Relaxed structures from a DFT study of interstitial H at the coincidence interface of C54 TiSi2(001) with Ta-terminated WC-type TaN(0001)

They can include metastable forms and reference structures, such as a clean host or a free molecule. Learned potentials proposed many of the starting structures, and made any amorphous part.

A slab (HN57Si84Ta76Ti42), relaxed in r2SCAN with the first 59 atoms held:
260
Lattice="11.873 4.1324 0 2.3153 12.3972 0 0 0 34.83" pbc="T T F"
N 11.844 4.145 13.745
N 8.96 4.377 13.738
N 6.085 4.59 13.733
N 10.556 6.762 13.746
N 7.686 6.989 13.722
N 4.837 7.207 13.717
N 1.982 7.398 13.747
N 12.201 9.172 13.735
N 6.466 9.595 13.705
N 3.54 9.807 13.711
N 9.671 14.342 13.713
N 4.454 2.196 13.775
N 1.575 2.393 13.783
N 3.201 4.788 13.755
N 9.325 9.377 13.777
N 10.945 11.767 13.788
N 8.063 11.978 13.762
N 5.159 12.203 13.761
N 12.563 14.166 13.763
Ta 7.452 3.585 15.12
Ta 4.952 8.907 15.101
Ta 4.6 3.892 15.247
Ta 1.677 4.059 15.21
Ta 11.893 5.793 15.221
Ta 8.993 6.063 15.205
Ta 6.201 6.26 15.228
Ta 3.402 6.442 15.21
Ta 10.73 8.451 15.205
Ta 7.803 8.623 15.22
Ta 2.095 9.028 15.248
Ta 12.369 10.837 15.216
Ta 6.556 11.261 15.179
Ta 3.634 11.432 15.209
Ta 11.091 13.462 15.218
Ta 8.157 13.649 15.183
Ta 2.965 1.464 15.34
Ta 9.436 11.041 15.331
Ta 12.641 15.888 15.252
Si 10.111 5.504 17.448
Si 2.297 7.098 17.423
Si 11.968 9.564 17.449
Si 7.32 9.838 17.435
Si 5.025 10.939 17.399
Si 9.688 13.972 17.405
Si 5.088 2.686 17.46
Si 5.08 5.472 17.479
Si 7.348 7.04 17.46
Si 12.4 7.008 17.458
Ti 7.539 4.386 17.619
Ti 4.884 8.118 17.614
Si 2.646 9.87 17.597
Si 12.076 15.005 17.581
Ti 2.792 4.176 17.679
Ti 9.619 8.371 17.657
Ti 11.904 12.332 17.666
Ti 2.766 12.532 17.655
Ti 7.364 12.45 17.655
Si 2.771 1.491 17.88
Si 9.625 11.016 17.877
Ta 2.973 1.469 6.51
Ta 7.47 3.642 6.503
Ta 4.588 3.86 6.507
Ta 1.707 4.078 6.51
Ta 11.966 5.819 6.509
Ta 9.086 6.036 6.504
Ta 6.204 6.253 6.501
Ta 3.323 6.47 6.504
Ta 10.701 8.429 6.508
Ta 7.821 8.647 6.503
Ta 4.939 8.864 6.5
Ta 2.058 9.081 6.504
Ta 12.316 10.82 6.508
Ta 9.436 11.039 6.509
Ta 6.555 11.258 6.506
Ta 3.674 11.475 6.506
Ta 11.05 13.43 6.507
Ta 8.169 13.648 6.508
Ta 12.666 15.823 6.506
N 4.471 2.192 7.983
N 1.591 2.411 7.985
N 11.849 4.152 7.981
N 8.969 4.368 7.977
N 6.086 4.585 7.976
N 3.206 4.802 7.981
N 10.585 6.762 7.981
N 7.704 6.979 7.975
N 4.822 7.195 7.974
N 1.941 7.413 7.979
N 12.2 9.153 7.983
N 9.32 9.373 7.981
N 6.439 9.59 7.975
N 3.556 9.807 7.976
N 10.934 11.763 7.983
N 8.055 11.981 7.982
N 5.172 12.2 7.981
N 12.549 14.155 7.979
N 9.668 14.371 7.98
Ta 2.971 1.469 9.411
Ta 7.468 3.642 9.397
Ta 4.586 3.859 9.404
Ta 1.706 4.077 9.408
Ta 11.964 5.819 9.407
Ta 9.084 6.036 9.399
Ta 6.204 6.253 9.395
Ta 3.322 6.469 9.399
Ta 10.7 8.429 9.405
Ta 7.821 8.647 9.398
Ta 4.939 8.864 9.392
Ta 2.057 9.08 9.4
Ta 12.316 10.82 9.406
Ta 9.436 11.039 9.409
Ta 6.554 11.258 9.401
Ta 3.672 11.475 9.401
Ta 11.05 13.429 9.404
Ta 8.168 13.647 9.404
Ta 12.665 15.823 9.402
N 4.823 7.195 10.845
N 6.442 9.592 10.847
N 3.555 9.808 10.849
N 4.466 2.191 10.867
N 1.59 2.409 10.869
N 11.846 4.152 10.86
N 8.968 4.368 10.852
N 6.084 4.584 10.852
N 3.205 4.799 10.859
N 10.582 6.762 10.859
N 7.703 6.98 10.851
N 1.944 7.412 10.858
N 12.2 9.154 10.862
N 9.322 9.376 10.861
N 10.935 11.761 10.865
N 8.057 11.98 10.861
N 5.171 12.204 10.863
N 12.551 14.155 10.859
N 9.668 14.368 10.854
Ta 2.965 1.468 12.335
Ta 7.467 3.639 12.291
Ta 4.583 3.856 12.313
Ta 1.704 4.075 12.317
Ta 11.957 5.819 12.316
Ta 9.082 6.037 12.303
Ta 6.2 6.252 12.294
Ta 3.327 6.464 12.304
Ta 10.699 8.433 12.312
Ta 7.825 8.654 12.299
Ta 4.942 8.866 12.281
Ta 2.059 9.081 12.308
Ta 12.321 10.821 12.314
Ta 9.443 11.039 12.332
Ta 6.557 11.261 12.303
Ta 3.67 11.477 12.304
Ta 11.054 13.424 12.311
Ta 8.168 13.643 12.307
Ta 12.662 15.821 12.311
Ti 3.792 6.249 19.616
Ti 8.612 6.254 19.617
Si 8.685 3.511 19.709
Si 6.182 4.844 19.685
Si 10.967 4.836 19.721
Si 1.405 4.875 19.689
Si 10.997 7.622 19.675
Si 6.23 7.655 19.688
Si 3.73 8.994 19.704
Ti 6.157 10.38 19.7
Si 13.295 11.807 19.721
Ti 8.563 14.52 19.713
Ti 1.456 2.142 19.802
Si 3.913 3.471 19.782
Si 8.492 9.029 19.774
Ti 10.947 10.357 19.792
Si 3.854 11.78 19.796
Si 8.535 11.797 19.831
Si 6.19 13.105 19.836
Si 10.864 13.128 19.803
Ti 13.3 14.521 19.779
Si 3.797 4.877 21.836
Si 8.551 4.874 21.832
Ti 6.206 6.243 21.833
Si 3.846 7.623 21.817
Si 8.609 7.625 21.833
Si 6.138 8.969 21.843
Si 1.448 0.721 21.906
Ti 3.856 2.122 21.927
Si 1.497 3.546 21.883
Si 6.27 3.529 21.864
Ti 10.976 6.246 21.862
Ti 1.432 6.255 21.854
Si 10.899 8.955 21.875
Ti 3.786 10.366 21.88
Ti 8.537 10.383 21.916
Si 6.197 11.745 21.916
Si 10.94 11.778 21.887
Si 13.269 13.127 21.88
Si 8.504 13.153 21.916
Ti 10.918 14.542 21.89
Si 13.326 15.912 21.899
Si 4.979 6.927 23.944
Si 0.309 1.429 24.043
Si 2.581 2.801 23.998
Si 7.358 2.806 24.014
Ti 5.006 4.168 23.989
Ti 9.768 4.183 23.998
Si 2.661 5.56 23.975
Si 7.422 5.564 23.997
Si 9.73 6.909 23.963
Ti 2.643 8.32 23.977
Ti 7.386 8.316 23.986
Ti 12.124 8.309 23.998
Si 5.044 9.701 23.954
Si 9.79 9.712 23.981
Si 2.569 11.067 24.047
Si 12.099 11.08 23.983
Ti 4.975 12.453 24.027
Ti 9.739 12.465 24.008
Si 12.151 13.838 23.992
Si 7.334 11.08 24.071
Si 7.384 13.821 24.06
Si 2.701 1.542 26.124
Si 5.027 5.6 26.079
Si 9.777 5.569 26.129
Si 2.602 6.919 26.093
Si 7.313 6.931 26.139
Si 12.077 6.954 26.146
Ti 5.024 8.316 26.088
Ti 9.739 8.311 26.079
Si 2.722 9.657 26.149
Si 12.131 9.73 26.092
Si 4.995 10.963 26.119
Si 9.717 11.059 26.108
Ti 12.127 12.456 26.146
Si 9.735 13.834 26.143
Si 12.125 15.182 26.113
Si 4.998 2.791 26.18
Ti 2.625 4.19 26.155
Ti 7.412 4.186 26.203
Si 7.443 9.692 26.166
Ti 2.636 12.427 26.306
Ti 7.304 12.463 26.288
H 2.782 11.427 27.846
Si 4.863 12.462 28.038
Si 5.975 4.931 28.202
Si 1.341 5.014 28.194
Ti 3.772 6.197 28.232
Ti 8.493 6.227 28.248
Si 1.589 7.594 28.219
Ti 10.978 10.422 28.24
Si 10.829 13.167 28.24
Ti 13.334 14.41 28.219
Ti 6.307 2.208 28.297
Ti 1.412 2.343 28.295
Si 3.932 3.396 28.307
Si 8.859 3.424 28.266
Si 10.818 5.109 28.298
Si 6.102 7.605 28.305
Si 10.881 7.737 28.284
Si 8.641 8.909 28.313
Ti 6.256 10.316 28.313
Si 8.722 11.564 28.292
Si 3.922 8.886 28.383
Si 6.953 12.844 29.075

A slab (N57Si84Ta76Ti42), relaxed in r2SCAN with the first 59 atoms held:
259
Lattice="11.873 4.1324 0 2.3153 12.3972 0 0 0 34.83" pbc="T T F"
N 11.844 4.145 13.745
N 8.96 4.377 13.738
N 6.085 4.59 13.733
N 10.556 6.762 13.746
N 7.686 6.989 13.722
N 4.837 7.207 13.717
N 1.982 7.398 13.747
N 12.201 9.172 13.735
N 6.466 9.595 13.705
N 3.54 9.807 13.711
N 9.671 14.342 13.713
N 4.454 2.196 13.775
N 1.575 2.393 13.783
N 3.201 4.788 13.755
N 9.325 9.377 13.777
N 10.945 11.767 13.788
N 8.063 11.978 13.762
N 5.159 12.203 13.761
N 12.563 14.166 13.763
Ta 7.452 3.585 15.12
Ta 4.952 8.907 15.101
Ta 4.6 3.892 15.247
Ta 1.677 4.059 15.21
Ta 11.893 5.793 15.221
Ta 8.993 6.063 15.205
Ta 6.201 6.26 15.228
Ta 3.402 6.442 15.21
Ta 10.73 8.451 15.205
Ta 7.803 8.623 15.22
Ta 2.095 9.028 15.248
Ta 12.369 10.837 15.216
Ta 6.556 11.261 15.179
Ta 3.634 11.432 15.209
Ta 11.091 13.462 15.218
Ta 8.157 13.649 15.183
Ta 2.965 1.464 15.34
Ta 9.436 11.041 15.331
Ta 12.641 15.888 15.252
Si 10.111 5.504 17.448
Si 2.297 7.098 17.423
Si 11.968 9.564 17.449
Si 7.32 9.838 17.435
Si 5.025 10.939 17.399
Si 9.688 13.972 17.405
Si 5.088 2.686 17.46
Si 5.08 5.472 17.479
Si 7.348 7.04 17.46
Si 12.4 7.008 17.458
Ti 7.539 4.386 17.619
Ti 4.884 8.118 17.614
Si 2.646 9.87 17.597
Si 12.076 15.005 17.581
Ti 2.792 4.176 17.679
Ti 9.619 8.371 17.657
Ti 11.904 12.332 17.666
Ti 2.766 12.532 17.655
Ti 7.364 12.45 17.655
Si 2.771 1.491 17.88
Si 9.625 11.016 17.877
Ta 2.973 1.469 6.51
Ta 7.47 3.642 6.503
Ta 4.588 3.86 6.507
Ta 1.707 4.078 6.51
Ta 11.966 5.819 6.509
Ta 9.086 6.036 6.504
Ta 6.204 6.253 6.501
Ta 3.323 6.47 6.504
Ta 10.701 8.429 6.508
Ta 7.821 8.647 6.503
Ta 4.939 8.864 6.5
Ta 2.058 9.081 6.504
Ta 12.316 10.82 6.508
Ta 9.436 11.039 6.509
Ta 6.555 11.258 6.506
Ta 3.674 11.475 6.505
Ta 11.05 13.43 6.507
Ta 8.169 13.648 6.508
Ta 12.666 15.823 6.506
N 4.471 2.192 7.983
N 1.591 2.411 7.985
N 11.849 4.152 7.981
N 8.969 4.368 7.977
N 6.086 4.585 7.976
N 3.206 4.802 7.981
N 10.585 6.762 7.981
N 7.704 6.979 7.975
N 4.822 7.195 7.974
N 1.941 7.413 7.979
N 12.2 9.153 7.983
N 9.32 9.373 7.981
N 6.439 9.59 7.975
N 3.556 9.807 7.976
N 10.934 11.763 7.983
N 8.055 11.981 7.982
N 5.172 12.2 7.981
N 12.549 14.155 7.979
N 9.668 14.371 7.98
Ta 2.971 1.469 9.411
Ta 7.468 3.642 9.397
Ta 4.586 3.859 9.404
Ta 1.706 4.077 9.408
Ta 11.964 5.819 9.407
Ta 9.084 6.036 9.399
Ta 6.204 6.253 9.395
Ta 3.322 6.469 9.399
Ta 10.7 8.429 9.405
Ta 7.821 8.647 9.398
Ta 4.939 8.864 9.392
Ta 2.058 9.08 9.4
Ta 12.316 10.82 9.406
Ta 9.436 11.039 9.409
Ta 6.554 11.258 9.401
Ta 3.672 11.475 9.401
Ta 11.05 13.429 9.404
Ta 8.168 13.647 9.404
Ta 12.665 15.823 9.402
N 4.823 7.195 10.845
N 6.442 9.592 10.847
N 3.555 9.808 10.849
N 4.466 2.191 10.867
N 1.59 2.409 10.869
N 11.846 4.152 10.86
N 8.968 4.368 10.852
N 6.084 4.584 10.852
N 3.205 4.799 10.859
N 10.582 6.762 10.859
N 7.703 6.98 10.851
N 1.944 7.412 10.858
N 12.2 9.154 10.862
N 9.322 9.376 10.861
N 10.935 11.761 10.865
N 8.057 11.98 10.861
N 5.171 12.204 10.863
N 12.551 14.155 10.859
N 9.668 14.368 10.855
Ta 2.965 1.468 12.335
Ta 7.467 3.639 12.291
Ta 4.583 3.856 12.313
Ta 1.704 4.075 12.317
Ta 11.957 5.819 12.316
Ta 9.082 6.037 12.303
Ta 6.2 6.252 12.294
Ta 3.327 6.464 12.304
Ta 10.699 8.433 12.312
Ta 7.825 8.654 12.299
Ta 4.942 8.866 12.281
Ta 2.059 9.081 12.308
Ta 12.321 10.821 12.314
Ta 9.443 11.039 12.332
Ta 6.557 11.261 12.303
Ta 3.67 11.477 12.304
Ta 11.054 13.424 12.311
Ta 8.168 13.643 12.307
Ta 12.662 15.821 12.311
Ti 3.795 6.252 19.618
Ti 8.614 6.256 19.613
Si 8.681 3.507 19.704
Si 6.183 4.845 19.685
Si 10.968 4.833 19.717
Si 1.408 4.878 19.688
Si 10.997 7.625 19.672
Si 6.233 7.66 19.69
Si 3.728 8.995 19.708
Ti 6.157 10.381 19.701
Si 13.296 11.808 19.721
Ti 8.561 14.519 19.715
Ti 1.456 2.141 19.801
Si 3.911 3.472 19.78
Si 8.492 9.033 19.773
Ti 10.949 10.36 19.794
Si 3.851 11.777 19.801
Si 8.537 11.797 19.834
Si 6.189 13.102 19.835
Si 10.862 13.124 19.807
Ti 13.297 14.518 19.777
Si 3.799 4.879 21.835
Si 8.553 4.877 21.816
Ti 6.199 6.249 21.834
Ti 10.976 6.249 21.848
Si 3.844 7.628 21.828
Si 8.607 7.628 21.827
Si 1.457 0.722 21.904
Ti 3.862 2.12 21.92
Si 6.269 3.528 21.865
Si 1.499 3.55 21.878
Ti 1.426 6.259 21.853
Si 6.134 8.972 21.85
Si 10.898 8.958 21.879
Ti 3.794 10.362 21.891
Ti 8.537 10.382 21.922
Si 6.204 11.747 21.922
Si 10.943 11.779 21.897
Si 8.502 13.15 21.927
Si 13.268 13.125 21.884
Ti 10.919 14.542 21.887
Si 13.322 15.91 21.884
Si 0.301 1.437 24.025
Si 2.59 2.793 23.979
Si 7.353 2.788 24.002
Ti 5.004 4.173 23.994
Ti 9.766 4.181 23.979
Si 2.664 5.579 23.954
Si 7.42 5.554 23.963
Si 4.981 6.947 23.969
Si 9.738 6.917 23.951
Ti 2.639 8.335 23.989
Ti 7.398 8.324 23.981
Ti 12.136 8.322 23.998
Si 5.058 9.692 23.989
Si 9.801 9.723 23.986
Si 2.569 11.085 24.016
Si 12.102 11.073 24.011
Ti 4.975 12.443 24.029
Ti 9.737 12.46 24.023
Si 12.143 13.834 23.999
Si 7.328 11.081 24.086
Si 7.379 13.83 24.086
Si 2.692 1.547 26.124
Ti 2.628 4.198 26.088
Ti 7.38 4.185 26.146
Si 5.046 5.596 26.089
Si 9.824 5.562 26.104
Si 2.62 6.917 26.081
Si 7.378 6.904 26.094
Si 12.093 6.938 26.132
Ti 9.779 8.31 26.074
Si 2.642 9.744 26.145
Si 12.198 9.708 26.134
Si 9.755 11.049 26.133
Si 12.094 15.199 26.109
Si 4.934 2.811 26.222
Ti 5.021 8.32 26.176
Si 7.46 9.672 26.171
Si 4.959 10.97 26.151
Ti 2.648 12.451 26.204
Ti 12.116 12.461 26.176
Si 9.7 13.839 26.162
Ti 7.304 12.456 26.316
Si 4.877 12.456 28.049
Si 8.705 3.446 28.214
Si 6.031 4.932 28.221
Si 10.829 4.861 28.217
Ti 8.568 6.167 28.233
Ti 3.895 6.374 28.216
Si 6.385 7.544 28.226
Si 1.639 7.593 28.191
Ti 11.032 10.338 28.25
Ti 6.23 2.22 28.305
Ti 1.387 2.308 28.28
Si 1.617 4.995 28.295
Si 10.858 7.612 28.262
Si 8.655 8.864 28.309
Si 3.718 9.239 28.256
Ti 6.259 10.278 28.323
Si 8.764 11.509 28.325
Si 10.778 13.19 28.274
Ti 13.201 14.426 28.266
Si 3.735 3.681 28.391
Si 6.964 12.748 29.113

A slab (HN57Si84Ta76Ti42), relaxed in r2SCAN with the first 59 atoms held:
260
Lattice="11.873 4.1324 0 2.3153 12.3972 0 0 0 34.83" pbc="T T F"
N 11.844 4.145 13.745
N 8.96 4.377 13.738
N 6.085 4.59 13.733
N 10.556 6.762 13.746
N 7.686 6.989 13.722
N 4.837 7.207 13.717
N 1.982 7.398 13.747
N 12.201 9.172 13.735
N 6.466 9.595 13.705
N 3.54 9.807 13.711
N 9.671 14.342 13.713
N 4.454 2.196 13.775
N 1.575 2.393 13.783
N 3.201 4.788 13.755
N 9.325 9.377 13.777
N 10.945 11.767 13.788
N 8.063 11.978 13.762
N 5.159 12.203 13.761
N 12.563 14.166 13.763
Ta 7.452 3.585 15.12
Ta 4.952 8.907 15.101
Ta 4.6 3.892 15.247
Ta 1.677 4.059 15.21
Ta 11.893 5.793 15.221
Ta 8.993 6.063 15.205
Ta 6.201 6.26 15.228
Ta 3.402 6.442 15.21
Ta 10.73 8.451 15.205
Ta 7.803 8.623 15.22
Ta 2.095 9.028 15.248
Ta 12.369 10.837 15.216
Ta 6.556 11.261 15.179
Ta 3.634 11.432 15.209
Ta 11.091 13.462 15.218
Ta 8.157 13.649 15.183
Ta 2.965 1.464 15.34
Ta 9.436 11.041 15.331
Ta 12.641 15.888 15.252
Si 10.111 5.504 17.448
Si 2.297 7.098 17.423
Si 11.968 9.564 17.449
Si 7.32 9.838 17.435
Si 5.025 10.939 17.399
Si 9.688 13.972 17.405
Si 5.088 2.686 17.46
Si 5.08 5.472 17.479
Si 7.348 7.04 17.46
Si 12.4 7.008 17.458
Ti 7.539 4.386 17.619
Ti 4.884 8.118 17.614
Si 2.646 9.87 17.597
Si 12.076 15.005 17.581
Ti 2.792 4.176 17.679
Ti 9.619 8.371 17.657
Ti 11.904 12.332 17.666
Ti 2.766 12.532 17.655
Ti 7.364 12.45 17.655
Si 2.771 1.491 17.88
Si 9.625 11.016 17.877
Ta 2.973 1.469 6.51
Ta 7.47 3.642 6.503
Ta 4.588 3.86 6.507
Ta 1.707 4.078 6.51
Ta 11.966 5.819 6.509
Ta 9.086 6.036 6.504
Ta 6.204 6.253 6.501
Ta 3.323 6.47 6.504
Ta 10.701 8.429 6.508
Ta 7.821 8.647 6.503
Ta 4.939 8.864 6.5
Ta 2.058 9.081 6.504
Ta 12.316 10.82 6.508
Ta 9.436 11.039 6.509
Ta 6.555 11.258 6.506
Ta 3.674 11.475 6.506
Ta 11.05 13.43 6.507
Ta 8.169 13.648 6.508
Ta 12.666 15.823 6.506
N 4.471 2.192 7.983
N 1.591 2.411 7.985
N 11.849 4.152 7.981
N 8.969 4.368 7.977
N 6.086 4.585 7.976
N 3.206 4.802 7.981
N 10.585 6.762 7.981
N 7.704 6.979 7.975
N 4.822 7.195 7.974
N 1.941 7.413 7.979
N 12.2 9.153 7.983
N 9.32 9.373 7.981
N 6.439 9.59 7.975
N 3.556 9.807 7.976
N 10.934 11.763 7.983
N 8.055 11.981 7.982
N 5.172 12.2 7.981
N 12.549 14.155 7.979
N 9.668 14.371 7.98
Ta 2.971 1.469 9.411
Ta 7.468 3.642 9.397
Ta 4.586 3.858 9.404
Ta 1.706 4.077 9.408
Ta 11.964 5.819 9.407
Ta 9.084 6.036 9.399
Ta 6.204 6.253 9.395
Ta 3.322 6.469 9.399
Ta 10.7 8.429 9.405
Ta 7.821 8.647 9.398
Ta 4.939 8.864 9.392
Ta 2.058 9.08 9.4
Ta 12.316 10.82 9.406
Ta 9.436 11.039 9.409
Ta 6.554 11.258 9.401
Ta 3.672 11.475 9.402
Ta 11.05 13.429 9.404
Ta 8.168 13.647 9.404
Ta 12.665 15.823 9.402
N 4.823 7.195 10.845
N 6.442 9.592 10.847
N 3.555 9.808 10.849
N 4.466 2.191 10.867
N 1.59 2.409 10.869
N 11.846 4.152 10.86
N 8.968 4.368 10.852
N 6.084 4.584 10.852
N 3.205 4.799 10.859
N 10.582 6.762 10.859
N 7.703 6.98 10.851
N 1.944 7.412 10.858
N 12.2 9.154 10.862
N 9.322 9.376 10.861
N 10.935 11.761 10.864
N 8.057 11.98 10.861
N 5.171 12.204 10.863
N 12.551 14.155 10.859
N 9.668 14.368 10.854
Ta 2.965 1.468 12.334
Ta 7.466 3.639 12.291
Ta 4.583 3.855 12.313
Ta 1.704 4.075 12.317
Ta 11.957 5.819 12.316
Ta 9.082 6.037 12.303
Ta 6.2 6.252 12.294
Ta 3.327 6.464 12.304
Ta 10.699 8.433 12.312
Ta 7.825 8.654 12.299
Ta 4.942 8.866 12.281
Ta 2.059 9.081 12.308
Ta 12.321 10.821 12.314
Ta 9.443 11.039 12.332
Ta 6.557 11.261 12.303
Ta 3.67 11.477 12.304
Ta 11.054 13.424 12.311
Ta 8.168 13.643 12.307
Ta 12.662 15.821 12.311
Ti 3.797 6.251 19.622
Ti 8.617 6.255 19.609
Si 8.68 3.502 19.701
Si 6.185 4.845 19.678
Si 10.971 4.834 19.722
Si 1.406 4.881 19.706
Si 11.003 7.627 19.681
Si 6.231 7.659 19.684
Si 3.723 8.989 19.71
Ti 6.152 10.38 19.694
Si 13.295 11.798 19.732
Ti 8.562 14.518 19.704
Ti 1.462 2.149 19.81
Si 3.918 3.484 19.783
Si 8.49 9.03 19.766
Ti 10.943 10.354 19.806
Si 3.853 11.78 19.796
Si 8.529 11.792 19.827
Si 6.192 13.109 19.83
Si 10.859 13.115 19.808
Ti 13.297 14.513 19.781
Si 6.266 3.53 21.839
Si 3.778 4.883 21.848
Si 8.561 4.876 21.808
Ti 6.192 6.25 21.816
Si 3.846 7.626 21.835
Si 8.615 7.627 21.82
Si 6.131 8.972 21.836
Si 1.444 0.723 21.904
Ti 3.842 2.131 21.915
Si 1.505 3.552 21.918
Ti 10.973 6.249 21.862
Ti 1.432 6.256 21.893
Si 10.906 8.953 21.912
Ti 3.79 10.36 21.886
Ti 8.556 10.373 21.907
Si 6.189 11.741 21.892
Si 10.961 11.774 21.912
Si 13.263 13.12 21.899
Si 8.518 13.153 21.897
Ti 10.933 14.533 21.886
Si 13.328 15.908 21.891
Si 7.421 5.574 23.916
Si 0.311 1.442 24.023
Si 7.364 2.786 23.958
Ti 5.023 4.188 23.979
Ti 9.755 4.18 23.977
Si 2.655 5.568 24.042
Si 4.978 6.913 23.968
Si 9.741 6.951 23.977
Ti 2.631 8.325 24
Ti 7.39 8.317 23.954
Si 5.032 9.678 23.986
Si 9.806 9.723 24.025
Si 2.56 11.063 24.018
Si 7.33 11.056 23.986
Ti 4.985 12.448 24.008
Ti 9.725 12.443 24.015
Si 7.378 13.846 23.996
Si 2.605 2.804 24.058
Ti 12.145 8.318 24.053
Si 12.109 11.075 24.073
Si 12.144 13.818 24.052
Ti 7.393 4.181 26.048
Si 4.939 2.792 26.129
Si 5.095 5.547 26.112
Si 9.773 5.575 26.078
Si 7.398 6.908 26.053
Si 2.74 6.967 26.086
Si 7.402 9.698 26.097
Si 4.972 11.023 26.105
Ti 7.364 12.447 26.097
Si 9.752 13.871 26.117
Si 2.716 1.403 26.162
Si 12.118 6.919 26.199
Ti 5.001 8.306 26.151
Ti 9.775 8.32 26.17
Si 2.624 9.716 26.185
Si 12.037 9.691 26.161
Si 9.679 11.097 26.188
Ti 2.598 12.443 26.192
Si 12.029 15.207 26.154
Ti 2.64 4.175 26.273
Ti 12.118 12.448 26.282
Si 1.559 6.214 27.988
H 2.436 3.433 28.056
Si 6.426 7.646 28.149
Si 10.778 5.031 28.217
Ti 8.604 6.317 28.219
Si 8.461 9.065 28.217
Ti 6.175 10.312 28.241
Si 3.955 11.581 28.238
Ti 1.412 1.872 28.259
Si 8.536 3.594 28.272
Si 4.186 3.794 28.299
Si 6.417 4.886 28.293
Ti 4.088 6.415 28.254
Si 11.143 7.615 28.331
Si 3.594 9.052 28.34
Ti 10.848 10.395 28.331
Si 8.437 11.785 28.325
Si 6.183 13.015 28.286
Si 10.591 13.142 28.304
Ti 8.464 14.528 28.257
Ti 13.272 14.666 28.288
Si 12.61 12.319 29.058
